Relaxed structures from a DFT study of these cases:
- the reaction [C6H5N]H* + Ru(EtCp)2 → [C6H5N]Ru(EtCp)* + EtCpH (Ru(EtCp)2 = bis(ethylcyclopentadienyl)ruthenium) at a full inhibitor layer of aniline (bound by aniline + OH* → C6H6N* + H2O; 4.2 per nm²), less one molecule per cell, on amorphous HfO2 with 6.7 OH per nm²
- bis(ethylcyclopentadienyl)ruthenium adsorbed on a full inhibitor layer of aniline (bound by aniline + OH* → C6H6N* + H2O; 4.2 per nm²), less one molecule per cell, on amorphous HfO2 with 6.7 OH per nm²
- the reaction O-H* + Ru(EtCp)2 → O-Ru(EtCp)* + EtCpH (Ru(EtCp)2 = bis(ethylcyclopentadienyl)ruthenium) at a full inhibitor layer of aniline (bound by aniline + OH* → C6H6N* + H2O; 4.2 per nm²), less one molecule per cell, on amorphous HfO2 with 6.7 OH per nm²
- the reaction O-H* + Ru(EtCp)2 → O-Ru(EtCp)* + EtCpH (Ru(EtCp)2 = bis(ethylcyclopentadienyl)ruthenium) at a full inhibitor layer of aniline (bound by aniline + OH* → C6H6N* + H2O; 4.2 per nm²) on amorphous HfO2 with 6.7 OH per nm²
- bis(ethylcyclopentadienyl)ruthenium adsorbed on a full inhibitor layer of aniline (bound by aniline + OH* → C6H6N* + H2O; 4.2 per nm²) on amorphous HfO2 with 6.7 OH per nm²
- the reaction [C6H6N]* + Ru(EtCp)2 → EtCp* + [C6H6N]Ru(EtCp) (Ru(EtCp)2 = bis(ethylcyclopentadienyl)ruthenium) at a full inhibitor layer of aniline (bound by aniline + OH* → C6H6N* + H2O; 4.2 per nm²) on amorphous HfO2 with 6.7 OH per nm²

They can include metastable forms and reference structures, such as a clean host or a free molecule. Learned potentials proposed many of the starting structures, and made any amorphous part.

A slab (C44H57Hf28N5O58Ru), relaxed in r2SCAN+rVV10 with the first 49 atoms held:
193
Lattice="11.0452 0 0 -0.3012 10.8186 0 0 0 35" pbc="T T F"
H 3.936 6.808 6
O 4.147 7.473 6.655
H 0.503 1.544 7.021
H 2.618 3.776 7.005
O 1.034 0.885 7.479
O 1.971 3.436 7.627
H 6.892 8.544 7.691
O 1.544 9.102 7.87
O 9.528 8.735 8.066
Hf 3.057 7.979 8.209
H 4.377 10.627 8.22
O 2.018 6.307 8.3
O 4.565 9.685 8.311
O 6.901 8.257 8.61
Hf -0.088 9.996 8.559
O 10.165 4.413 8.75
Hf 2.333 1.742 8.914
O 4.261 1.958 8.916
Hf 1.026 4.792 8.981
H 6.879 6.044 8.958
O 9.872 0.572 9.287
O 6.962 5.309 9.578
O 7.571 2.533 9.751
Hf 8.725 8.243 9.782
O 1.72 0.124 9.932
Hf 5.617 9.168 10.042
O 1.548 3.061 10.13
Hf 8.717 4.309 10.109
O 3.958 7.954 10.117
Hf 5.618 2.347 10.356
O 9.403 6.454 10.389
O 10.53 9.066 10.431
O 5.564 0.263 10.567
Hf 8.797 1.012 10.78
O 7.66 9.826 10.836
O 0.983 5.385 10.872
O 5.046 4.194 10.951
O 6.887 7.56 10.973
O 9.74 2.813 11.216
Hf 6.206 5.764 11.69
O 1.466 8.172 11.661
Hf 0.733 10.249 11.7
Hf -0.152 6.857 11.828
Hf 0.517 3.438 11.92
O 7.726 4.499 11.956
O 4.279 2.079 12.061
O 6.846 1.814 12.203
Hf 3.387 7.977 12.179
O 5.192 9.052 12.168
O 9.961 0.188 12.263
O 1 1.494 12.346
O 4.177 6.125 12.351
Hf 5.15 0.293 12.648
O 10.277 5.035 12.582
O 2.791 10.184 12.552
Hf 4.045 3.955 12.815
O 9.396 8.109 12.792
Hf 7.376 8.694 12.757
O 2.073 4.037 13.159
O 6.745 6.889 13.474
O 6.697 10.461 13.51
Hf 7.476 3.152 13.566
O 5.806 4.339 13.613
O 0.434 9.919 13.723
O 0.371 6.869 13.907
Hf 10.775 1.072 13.984
O -0.052 3.153 14.193
O 8.849 1.755 14.303
O 2.995 8.102 14.263
O 4.45 0.029 14.568
Hf 10.235 5.145 14.562
Hf 10.142 8.615 14.749
O 3.869 2.83 14.813
O 8.287 4.698 14.822
Hf 2.219 10.076 14.781
O 6.486 1.907 14.942
O 7.927 8.749 14.879
H 5.699 4.952 15.004
O 1.58 1.236 15.069
Hf 1.875 3.347 15.105
Hf 7.897 0.155 15.173
O 3.221 5.26 15.215
Hf 7.478 6.653 15.371
Hf 1.887 6.806 15.376
O 9.616 10.541 15.376
O 9.488 6.824 15.596
O 0.753 5.02 15.795
O 0.939 8.638 15.84
Hf 4.85 1.489 15.912
O 5.818 5.381 15.926
H 7.57 3.39 16.625
O 6.51 0.16 16.706
N 3.071 10.704 16.873
Hf 4.163 4.86 17.013
H 0.763 0.461 17.162
O 2.566 3.469 17.157
H 3.817 10.065 17.156
N 6.897 7.407 17.25
N 2.784 6.719 17.418
H 3.542 7.406 17.472
H 9.42 8.248 17.527
H 6.273 10.423 17.505
H 5.978 7.109 17.56
N 5.16 2.873 17.674
C 7.579 3.282 17.699
H 2.162 2.967 17.879
H 9.667 3.733 17.856
C 2.728 0.376 18.032
C 1.369 0.716 18.021
H 0.505 5.476 18.033
C 7.348 8.392 18.094
C 8.693 8.799 18.113
H 4.464 2.591 18.368
C 6.391 2.992 18.375
C 8.759 3.49 18.403
C 1.913 7.031 18.496
C 0.74 6.297 18.701
N 5.027 5.567 18.803
H 6.045 5.602 18.775
H 5.435 8.696 19.046
C 6.466 9.039 18.989
C 9.121 9.814 18.952
H 10.173 10.065 18.959
C 0.797 1.389 19.098
H 10.791 1.651 19.053
C 3.455 0.634 19.207
H 3.106 8.67 19.206
H 4.502 0.34 19.259
C 2.197 8.095 19.353
C -0.11 6.623 19.75
C 6.425 2.892 19.771
C 8.784 3.407 19.791
H 2.763 4.627 19.815
C 6.906 10.065 19.816
C 8.235 10.475 19.797
H 10.019 6.057 19.883
C 4.587 5.738 20.106
C 1.547 1.701 20.227
C 2.877 1.292 20.285
H 5.505 2.7 20.315
H 9.703 3.584 20.338
H 8.873 0.464 20.435
C 1.347 8.414 20.4
C 7.606 3.102 20.467
C 3.354 5.206 20.519
H 6.194 10.549 20.471
C 0.187 7.676 20.607
H 6.324 6.818 20.784
H 1.595 9.249 21.047
H 1.102 2.231 21.061
C 5.351 6.426 21.066
H 3.467 1.488 21.172
H 10.556 7.929 21.414
H 7.599 3.049 21.55
C 2.863 5.433 21.795
H 4.625 9.358 22.041
H 1.89 5.037 22.066
H 6.444 0.8 22.197
C 4.861 6.635 22.347
C 4.387 10.263 22.581
C 5.48 0.634 22.656
C 3.605 6.162 22.718
H 7.207 9.213 22.749
H 8.946 8.912 22.818
H 4.922 3.636 22.873
H 5.459 7.196 23.056
C 8.023 8.889 23.399
C 3.204 10.485 23.352
C 4.792 1.599 23.464
H 2.402 9.775 23.492
C 5.253 3.003 23.706
H 6.348 3.014 23.684
H 3.222 6.346 23.715
H 7.836 7.852 23.683
C 3.568 0.989 23.891
H 8.435 10.798 24.31
H 2.818 1.45 24.516
C 8.128 9.795 24.62
Ru 4.954 10.639 24.646
C 4.761 3.605 25.014
H 3.671 3.677 25.031
H 5.155 4.613 25.146
H 5.878 7.909 25.173
H 8.922 9.424 25.281
C 6.86 9.913 25.407
C 5.863 8.901 25.598
H 5.072 2.992 25.862
C 6.748 0.238 26.166
H 7.294 1.166 26.241
C 4.845 9.419 26.456
H 3.964 8.892 26.786
C 5.208 10.754 26.81
H 4.95 0.594 27.456

A slab (C44H57Hf28N5O58Ru), relaxed in r2SCAN+rVV10 with the first 49 atoms held:
193
Lattice="11.0452 0 0 -0.3012 10.8186 0 0 0 35" pbc="T T F"
H 3.936 6.808 6
O 4.147 7.473 6.655
H 0.503 1.544 7.021
H 2.618 3.776 7.005
O 1.034 0.885 7.479
O 1.971 3.436 7.627
H 6.892 8.544 7.691
O 1.544 9.102 7.869
O 9.528 8.735 8.066
Hf 3.057 7.979 8.209
H 4.377 10.627 8.22
O 2.018 6.307 8.3
O 4.565 9.685 8.311
O 6.901 8.257 8.61
Hf -0.088 9.996 8.559
O 10.165 4.413 8.75
Hf 2.333 1.742 8.914
O 4.261 1.958 8.916
Hf 1.026 4.792 8.981
H 6.879 6.044 8.958
O 9.872 0.572 9.287
O 6.962 5.309 9.578
O 7.571 2.533 9.751
Hf 8.725 8.243 9.782
O 1.72 0.124 9.932
Hf 5.617 9.168 10.042
O 1.548 3.061 10.13
Hf 8.717 4.309 10.109
O 3.958 7.954 10.117
Hf 5.618 2.347 10.356
O 9.403 6.454 10.389
O 10.53 9.066 10.431
O 5.564 0.263 10.567
Hf 8.797 1.012 10.78
O 7.66 9.826 10.836
O 0.983 5.385 10.872
O 5.046 4.194 10.951
O 6.887 7.56 10.973
O 9.74 2.813 11.216
Hf 6.206 5.764 11.69
O 1.466 8.172 11.661
Hf 0.733 10.249 11.7
Hf -0.152 6.857 11.828
Hf 0.517 3.438 11.92
O 7.726 4.499 11.956
O 4.279 2.079 12.061
O 6.846 1.814 12.203
Hf 3.387 7.977 12.179
O 5.192 9.052 12.168
O 9.961 0.186 12.264
O 0.999 1.493 12.345
O 4.177 6.126 12.351
Hf 5.155 0.294 12.646
O 10.275 5.034 12.58
O 2.791 10.183 12.554
Hf 4.044 3.955 12.815
O 9.401 8.108 12.786
Hf 7.381 8.701 12.751
O 2.073 4.034 13.161
O 6.747 6.896 13.472
O 6.697 10.464 13.508
Hf 7.47 3.155 13.574
O 5.801 4.342 13.614
O 0.433 9.918 13.723
O 0.372 6.865 13.905
Hf 10.776 1.073 13.985
O -0.052 3.153 14.193
O 8.848 1.756 14.294
O 2.999 8.097 14.265
O 4.461 0.028 14.566
Hf 10.228 5.141 14.559
Hf 10.145 8.618 14.747
O 3.87 2.818 14.818
O 8.279 4.702 14.827
Hf 2.228 10.069 14.77
O 7.94 8.762 14.86
O 6.493 1.905 14.963
H 5.661 5.018 14.993
O 1.584 1.236 15.063
Hf 1.875 3.344 15.109
Hf 7.9 0.158 15.171
O 3.226 5.248 15.217
Hf 7.475 6.674 15.368
Hf 1.883 6.797 15.376
O 9.618 10.546 15.385
O 9.483 6.824 15.586
O 0.747 5.022 15.793
O 0.939 8.628 15.838
Hf 4.848 1.483 15.916
O 5.791 5.442 15.912
O 6.532 0.132 16.728
H 7.485 3.631 16.708
N 3.066 10.679 16.846
Hf 4.161 4.862 17.028
H 0.714 0.274 17.087
H 3.819 10.05 17.138
O 2.545 3.475 17.163
N 6.92 7.513 17.226
N 2.751 6.689 17.424
H 5.926 7.448 17.422
H 3.481 7.403 17.492
H 6.353 10.436 17.545
H 9.54 7.907 17.582
N 5.111 2.87 17.696
C 7.523 3.325 17.744
H 2.171 2.954 17.886
H 9.614 3.749 17.931
C 2.669 0.307 17.991
C 1.294 0.564 17.952
H 0.538 5.344 18.045
C 7.509 8.334 18.165
C 8.905 8.491 18.236
H 4.413 2.561 18.377
C 6.359 2.895 18.385
C 8.722 3.394 18.442
H 6.086 5.968 18.561
C 1.976 6.835 18.604
N 5.132 5.655 18.724
C 0.839 6.046 18.812
C 0.66 1.183 19.023
H 10.64 1.369 18.963
H 5.656 8.849 19.15
C 6.732 9.02 19.125
H 4.419 0.368 19.239
C 3.357 0.598 19.179
C 9.485 9.298 19.2
H 10.566 9.368 19.237
H 3.229 8.369 19.433
C 2.345 7.756 19.587
C 6.434 2.51 19.725
C 8.787 3.024 19.783
H 2.938 4.581 19.82
C 0.11 6.172 19.987
C 4.955 5.336 20.053
H 10.264 5.569 20.123
C 7.326 9.83 20.087
C 8.706 9.988 20.124
C 1.367 1.526 20.172
H 5.532 2.207 20.246
C 2.717 1.2 20.256
H 9.722 3.093 20.327
C 7.637 2.571 20.414
C 3.771 4.725 20.505
H 6.892 6.04 20.674
C 1.617 7.872 20.763
H 6.7 10.325 20.819
H 9.167 10.62 20.874
H 0.869 2.015 21.002
C 5.973 5.561 21
C 0.497 7.075 20.971
H 3.822 9.937 21.079
H 3.271 1.419 21.161
H 7.664 2.282 21.458
H 1.934 8.584 21.517
C 3.629 4.331 21.828
H -0.086 7.171 21.88
C 4.399 9.86 21.985
H 2.698 3.872 22.145
C 5.828 5.151 22.313
H 4.417 7.654 22.365
H 5.237 1.177 22.459
C 5.283 0.127 22.712
C 4.659 4.525 22.744
C 4.705 8.65 22.673
H 6.639 5.32 23.013
H 1.315 0.438 23.191
H 0.939 8.6 23.595
H 4.547 4.21 23.775
C 5.478 8.97 23.833
C 5.647 10.394 23.851
Ru 3.514 9.95 23.967
C 1.476 10.73 24.012
C 1.439 9.319 24.225
H 2.998 6.635 24.259
H 7.011 7.613 24.366
H 6.484 0.14 24.597
H 1.277 6.452 24.585
H 5.404 7.112 24.841
C 6.067 7.981 24.788
C 2.525 0.496 25.078
C 2.26 6.513 25.055
H 2.733 1.546 25.209
C 2.167 9.016 25.421
H 2.446 5.56 25.553
C 2.647 10.259 25.943
C 2.333 7.667 26.047
C 6.323 8.537 26.182
H 7.062 9.34 26.16
H 3.288 7.643 26.579
H 5.404 8.943 26.609
H 1.557 7.537 26.813
H 6.702 7.761 26.849
H 3.228 10.376 26.846

A slab (C44H57Hf28N5O58Ru), relaxed in r2SCAN+rVV10 with the first 49 atoms held:
193
Lattice="11.0452 0 0 -0.3012 10.8186 0 0 0 35" pbc="T T F"
H 3.936 6.808 6
O 4.147 7.473 6.655
H 0.503 1.544 7.021
H 2.618 3.776 7.005
O 1.034 0.885 7.479
O 1.971 3.436 7.627
H 6.892 8.544 7.691
O 1.544 9.102 7.869
O 9.528 8.735 8.066
Hf 3.057 7.979 8.209
H 4.377 10.627 8.22
O 2.018 6.307 8.3
O 4.565 9.685 8.311
O 6.901 8.257 8.61
Hf -0.088 9.996 8.559
O 10.165 4.413 8.75
Hf 2.333 1.742 8.914
O 4.261 1.958 8.916
Hf 1.026 4.792 8.981
H 6.879 6.044 8.958
O 9.872 0.572 9.287
O 6.962 5.309 9.578
O 7.571 2.533 9.751
Hf 8.725 8.243 9.782
O 1.72 0.124 9.932
Hf 5.617 9.168 10.042
O 1.548 3.061 10.13
Hf 8.717 4.309 10.109
O 3.958 7.954 10.117
Hf 5.618 2.347 10.356
O 9.403 6.454 10.389
O 10.53 9.066 10.431
O 5.564 0.263 10.567
Hf 8.797 1.012 10.78
O 7.66 9.826 10.836
O 0.983 5.385 10.872
O 5.046 4.194 10.951
O 6.887 7.56 10.973
O 9.74 2.813 11.216
Hf 6.206 5.764 11.69
O 1.466 8.172 11.661
Hf 0.733 10.249 11.7
Hf -0.152 6.857 11.828
Hf 0.517 3.438 11.92
O 7.726 4.499 11.956
O 4.279 2.079 12.061
O 6.846 1.814 12.203
Hf 3.387 7.977 12.179
O 5.192 9.052 12.168
O 9.964 0.189 12.261
O 1.004 1.494 12.349
O 4.177 6.126 12.351
Hf 5.149 0.293 12.649
O 10.275 5.036 12.58
O 2.791 10.184 12.554
Hf 4.046 3.955 12.814
O 9.396 8.111 12.79
Hf 7.374 8.694 12.758
O 2.074 4.042 13.158
O 6.744 6.887 13.473
O 6.695 10.461 13.511
Hf 7.475 3.153 13.566
O 5.805 4.339 13.614
O 0.435 9.919 13.723
O 0.37 6.871 13.907
Hf 10.774 1.072 13.983
O -0.052 3.153 14.187
O 8.848 1.754 14.302
O 2.994 8.104 14.266
O 4.447 0.036 14.569
Hf 10.233 5.144 14.56
Hf 10.14 8.615 14.748
O 3.868 2.831 14.807
O 8.287 4.693 14.825
Hf 2.218 10.077 14.783
O 6.487 1.909 14.943
O 7.925 8.746 14.878
H 5.693 4.949 15.017
O 1.575 1.236 15.082
Hf 1.874 3.347 15.1
Hf 7.897 0.153 15.173
O 3.222 5.266 15.223
Hf 7.476 6.644 15.37
Hf 1.883 6.809 15.38
O 9.615 10.541 15.37
O 9.486 6.821 15.59
O 0.753 5.018 15.788
O 0.937 8.642 15.841
Hf 4.851 1.495 15.912
O 5.815 5.377 15.937
H 7.589 3.316 16.643
O 6.51 0.161 16.706
N 3.095 10.701 16.879
Hf 4.152 4.865 17.021
H 3.851 10.058 17.125
H 0.836 0.589 17.231
O 2.559 3.464 17.151
N 6.913 7.402 17.253
N 2.741 6.707 17.434
H 3.499 7.391 17.513
H 9.441 8.244 17.46
H 6.283 10.434 17.51
H 5.99 7.122 17.569
N 5.151 2.877 17.684
C 7.581 3.247 17.721
H 2.198 2.896 17.847
H 9.678 3.649 17.891
H 0.429 5.488 17.991
C 8.726 8.811 18.045
C 2.798 0.347 18.07
C 1.458 0.756 18.101
C 7.385 8.395 18.075
H 4.457 2.591 18.378
C 6.379 3.007 18.39
C 8.757 3.45 18.434
C 1.86 7.002 18.512
C 0.673 6.283 18.685
N 5.006 5.602 18.805
H 6.02 5.678 18.816
C 9.169 9.861 18.832
H 10.217 10.126 18.791
C 6.528 9.046 18.992
H 5.504 8.691 19.093
C 3.556 0.511 19.245
C 0.93 1.378 19.23
H 10.936 1.692 19.219
H 4.594 0.183 19.253
H 3.079 8.591 19.285
C 2.156 8.031 19.407
H 2.772 4.484 19.696
C -0.179 6.589 19.739
C 8.302 10.535 19.685
C 6.392 2.966 19.789
C 8.763 3.418 19.825
H 9.941 6.033 19.847
C 6.986 10.095 19.779
C 4.501 5.713 20.094
H 8.944 0.551 20.284
H 5.456 2.829 20.324
C 3.019 1.115 20.374
C 1.706 1.577 20.367
H 9.679 3.59 20.379
C 3.296 5.08 20.44
C 7.568 3.176 20.495
C 1.308 8.325 20.463
H 6.307 10.569 20.473
C 0.132 7.602 20.638
H 6.106 6.925 20.858
C 5.166 6.437 21.098
H 1.571 9.123 21.149
H 1.294 2.068 21.239
H 3.63 1.23 21.261
H 10.509 7.831 21.46
H 7.543 3.174 21.58
C 2.745 5.221 21.703
H 4.579 9.539 21.842
H 6.24 1.085 21.898
H 1.796 4.745 21.925
H 8.825 9.58 22.09
H 10.517 0.708 22.318
C 4.618 6.562 22.367
H 8.955 1.468 22.614
C 5.818 0.56 22.743
C 3.398 5.969 22.678
C 4.798 10.143 22.712
H 7.483 7.36 22.774
C 9.944 1.289 23.044
H 5.343 3.576 23.131
H 5.145 7.147 23.114
C 8.513 9.321 23.09
H 10.445 2.25 23.175
C 7.79 8.145 23.449
H 2.969 6.077 23.666
Ru 6.586 9.909 23.942
C 4.404 9.84 24.05
C 5.877 1.025 24.094
H 7.418 2.49 24.057
C 5.521 3.504 24.206
C 8.743 10.094 24.273
C 9.825 0.548 24.37
H 3.836 8.976 24.358
C 6.448 2.332 24.539
H 5.951 4.454 24.531
H 10.83 0.32 24.746
H 4.55 3.386 24.69
C 5.183 0.066 24.898
C 7.563 8.181 24.857
H 9.36 1.193 25.122
H 7.052 7.429 25.438
C 8.149 9.381 25.363
H 6.64 2.295 25.615
H 5.039 0.133 25.966
H 8.159 9.695 26.396

A slab (C30H39Hf28N5O58), relaxed in r2SCAN+rVV10 with the first 49 atoms held:
160
Lattice="11.0452 0 0 -0.3012 10.8186 0 0 0 32.5" pbc="T T F"
H 3.936 6.808 6
O 4.147 7.473 6.655
H 0.503 1.544 7.021
H 2.618 3.776 7.005
O 1.034 0.885 7.479
O 1.971 3.436 7.627
H 6.892 8.544 7.691
O 1.544 9.102 7.869
O 9.528 8.735 8.066
Hf 3.057 7.979 8.209
H 4.377 10.627 8.22
O 2.018 6.307 8.3
O 4.565 9.685 8.312
O 6.901 8.257 8.61
Hf -0.088 9.996 8.559
O 10.165 4.413 8.75
Hf 2.333 1.742 8.914
O 4.261 1.958 8.916
Hf 1.026 4.792 8.981
H 6.879 6.044 8.958
O 9.872 0.572 9.287
O 6.962 5.309 9.578
O 7.571 2.533 9.751
Hf 8.725 8.243 9.782
O 1.72 0.124 9.932
Hf 5.617 9.168 10.042
O 1.548 3.061 10.13
Hf 8.717 4.309 10.109
O 3.958 7.954 10.117
Hf 5.618 2.347 10.356
O 9.403 6.454 10.389
O 10.53 9.066 10.431
O 5.564 0.263 10.567
Hf 8.797 1.012 10.78
O 7.66 9.826 10.836
O 0.983 5.385 10.872
O 5.046 4.194 10.951
O 6.887 7.56 10.973
O 9.74 2.813 11.216
Hf 6.206 5.764 11.69
O 1.466 8.172 11.661
Hf 0.733 10.249 11.7
Hf -0.152 6.857 11.828
Hf 0.517 3.438 11.92
O 7.726 4.499 11.956
O 4.279 2.079 12.061
O 6.846 1.814 12.203
Hf 3.387 7.977 12.179
O 5.192 9.052 12.168
O 9.962 0.188 12.263
O 1.002 1.493 12.349
O 4.178 6.126 12.35
Hf 5.153 0.294 12.648
O 10.276 5.036 12.581
O 2.79 10.182 12.553
Hf 4.046 3.956 12.814
O 9.397 8.11 12.79
Hf 7.376 8.695 12.757
O 2.074 4.037 13.155
O 6.746 6.89 13.475
O 6.696 10.461 13.512
Hf 7.476 3.153 13.568
O 5.806 4.338 13.613
O 0.434 9.919 13.723
O 0.368 6.872 13.908
Hf 10.773 1.071 13.984
O -0.055 3.152 14.186
O 8.848 1.753 14.304
O 2.994 8.102 14.265
O 4.449 0.033 14.565
Hf 10.23 5.146 14.561
Hf 10.142 8.615 14.747
O 3.869 2.831 14.812
O 8.284 4.698 14.824
Hf 2.219 10.073 14.779
O 6.488 1.906 14.946
O 7.93 8.752 14.876
H 5.7 4.957 15.007
O 1.574 1.235 15.082
Hf 1.871 3.343 15.098
Hf 7.898 0.153 15.176
O 3.223 5.263 15.211
Hf 7.473 6.659 15.375
Hf 1.884 6.805 15.379
O 9.617 10.541 15.375
O 9.484 6.825 15.597
O 0.753 5.016 15.785
O 0.94 8.639 15.841
Hf 4.85 1.489 15.91
O 5.817 5.384 15.929
H 7.559 3.378 16.631
O 6.514 0.157 16.714
N 3.097 10.689 16.868
Hf 4.155 4.85 17.005
O 2.551 3.458 17.15
H 3.858 10.047 17.106
H 0.833 0.561 17.236
N 6.88 7.448 17.239
N 2.742 6.683 17.434
H 5.957 7.153 17.54
H 3.496 7.369 17.523
H 9.399 8.303 17.484
H 6.281 10.422 17.512
N 5.142 2.866 17.684
C 7.568 3.258 17.705
H 2.2 2.882 17.844
H 9.665 3.664 17.86
H 0.452 5.421 17.995
C 2.801 0.319 18.064
C 1.459 0.719 18.105
C 7.341 8.411 18.105
C 8.682 8.83 18.102
H 4.451 2.579 18.381
C 6.378 2.98 18.382
C 8.754 3.434 18.407
C 1.856 6.962 18.511
H 6.06 5.681 18.742
C 0.681 6.224 18.685
N 5.046 5.599 18.761
H 10.173 10.085 18.946
C 6.478 9.017 19.048
C 9.124 9.822 18.961
H 5.454 8.656 19.125
H 4.605 0.155 19.231
C 3.564 0.471 19.236
C 0.931 1.315 19.249
H 10.935 1.621 19.246
H 3.051 8.568 19.286
C 2.137 7.995 19.406
H 2.779 4.545 19.662
C -0.18 6.522 19.734
C 6.413 2.873 19.776
C 8.781 3.336 19.794
H 9.949 5.953 19.843
C 6.935 10.011 19.908
C 8.257 10.437 19.86
C 4.589 5.651 20.069
H 5.488 2.702 20.318
H 9.704 3.492 20.34
C 3.025 1.044 20.38
C 1.707 1.492 20.389
C 3.366 5.057 20.421
H 8.908 0.402 20.52
C 7.599 3.054 20.472
C 1.279 8.282 20.456
C 0.112 7.547 20.627
H 6.249 10.454 20.623
H 6.289 6.716 20.845
C 5.331 6.269 21.09
H 1.527 9.087 21.138
H 3.642 1.154 21.265
H 1.291 1.956 21.274
H 10.475 7.779 21.435
H 7.593 2.991 21.554
C 2.876 5.133 21.715
H 1.912 4.692 21.944
C 4.845 6.323 22.387
C 3.609 5.771 22.711
H 5.436 6.812 23.153
H 3.227 5.83 23.723

A slab (C30H39Hf28N5O58), relaxed in r2SCAN+rVV10 with the first 49 atoms held:
160
Lattice="11.0452 0 0 -0.3012 10.8186 0 0 0 32.5" pbc="T T F"
H 3.936 6.808 6
O 4.147 7.473 6.655
H 0.503 1.544 7.021
H 2.618 3.776 7.005
O 1.034 0.885 7.479
O 1.971 3.436 7.627
H 6.892 8.544 7.691
O 1.544 9.102 7.869
O 9.528 8.735 8.066
Hf 3.057 7.979 8.209
H 4.377 10.627 8.22
O 2.018 6.307 8.3
O 4.565 9.685 8.312
O 6.901 8.257 8.61
Hf -0.088 9.996 8.559
O 10.165 4.413 8.75
Hf 2.333 1.742 8.914
O 4.261 1.958 8.916
Hf 1.026 4.792 8.981
H 6.879 6.044 8.958
O 9.872 0.572 9.287
O 6.962 5.309 9.578
O 7.571 2.533 9.751
Hf 8.725 8.243 9.782
O 1.72 0.124 9.932
Hf 5.617 9.168 10.042
O 1.548 3.061 10.13
Hf 8.717 4.309 10.109
O 3.958 7.954 10.117
Hf 5.618 2.347 10.356
O 9.403 6.454 10.389
O 10.53 9.066 10.431
O 5.564 0.263 10.567
Hf 8.797 1.012 10.78
O 7.66 9.826 10.836
O 0.983 5.385 10.872
O 5.046 4.194 10.951
O 6.887 7.56 10.973
O 9.74 2.813 11.216
Hf 6.206 5.764 11.69
O 1.466 8.172 11.661
Hf 0.733 10.249 11.7
Hf -0.152 6.857 11.828
Hf 0.517 3.438 11.92
O 7.726 4.499 11.956
O 4.279 2.079 12.061
O 6.846 1.814 12.203
Hf 3.387 7.977 12.179
O 5.192 9.052 12.168
O 9.961 0.187 12.263
O 1.002 1.493 12.349
O 4.178 6.127 12.35
Hf 5.152 0.294 12.648
O 10.276 5.036 12.581
O 2.79 10.182 12.554
Hf 4.046 3.955 12.815
O 9.398 8.109 12.789
Hf 7.377 8.697 12.755
O 2.074 4.038 13.155
O 6.746 6.892 13.475
O 6.696 10.461 13.511
Hf 7.474 3.154 13.569
O 5.805 4.341 13.611
O 0.434 9.918 13.724
O 0.367 6.871 13.909
Hf 10.773 1.071 13.985
O -0.055 3.152 14.186
O 8.848 1.754 14.302
O 2.995 8.1 14.265
O 4.45 0.031 14.566
Hf 10.228 5.146 14.56
Hf 10.143 8.615 14.748
O 3.87 2.827 14.81
O 8.283 4.698 14.824
Hf 2.22 10.071 14.78
O 6.487 1.906 14.946
O 7.933 8.755 14.871
H 5.689 4.969 15.006
O 1.574 1.234 15.082
Hf 1.872 3.342 15.098
Hf 7.899 0.154 15.174
O 3.225 5.259 15.213
Hf 7.471 6.664 15.372
Hf 1.884 6.802 15.379
O 9.617 10.542 15.379
O 9.481 6.825 15.598
O 0.752 5.017 15.783
O 0.941 8.637 15.842
Hf 4.851 1.488 15.911
O 5.811 5.393 15.927
H 7.535 3.413 16.637
O 6.519 0.158 16.716
N 3.099 10.683 16.866
Hf 4.153 4.848 17.012
O 2.543 3.456 17.15
H 3.86 10.041 17.102
H 0.826 0.526 17.226
N 6.866 7.478 17.222
N 2.734 6.674 17.436
H 5.921 7.229 17.492
H 3.486 7.361 17.526
H 9.414 8.229 17.519
H 6.294 10.429 17.518
N 5.128 2.864 17.692
C 7.553 3.264 17.707
H 2.205 2.864 17.836
H 9.651 3.665 17.856
H 0.442 5.418 17.992
C 2.793 0.299 18.063
C 1.446 0.685 18.098
C 7.352 8.405 18.114
C 8.71 8.766 18.143
H 4.439 2.568 18.387
C 6.369 2.965 18.385
C 8.745 3.417 18.404
C 1.867 6.929 18.535
N 5.077 5.625 18.738
H 6.08 5.78 18.689
C 0.691 6.192 18.706
C 9.178 9.712 19.039
H 5.46 8.704 19.107
C 6.498 9.025 19.057
H 10.238 9.93 19.05
H 4.592 0.147 19.239
C 3.548 0.45 19.24
C 0.904 1.263 19.244
H 10.905 1.555 19.237
H 3.087 8.503 19.337
C 2.172 7.93 19.457
H 2.814 4.525 19.62
C 6.416 2.81 19.774
C 8.783 3.275 19.787
C -0.146 6.459 19.783
H 9.98 5.892 19.889
C 6.981 9.976 19.95
C 8.322 10.342 19.937
C 4.664 5.559 20.058
H 5.498 2.617 20.319
H 9.712 3.414 20.33
C 2.994 1.006 20.385
C 1.671 1.437 20.39
C 3.447 4.943 20.399
C 7.609 2.968 20.465
C 1.338 8.185 20.534
H 8.996 0.271 20.626
C 0.171 7.449 20.705
H 6.301 10.43 20.663
H 6.399 6.542 20.864
C 5.448 6.074 21.104
H 1.603 8.966 21.238
H 3.604 1.118 21.275
H 1.243 1.886 21.278
H 7.613 2.868 21.544
H 10.553 7.656 21.536
C 3.017 4.882 21.715
H 2.061 4.423 21.938
C 5.021 5.993 22.42
C 3.799 5.405 22.74
H 5.648 6.398 23.206
H 3.465 5.355 23.768
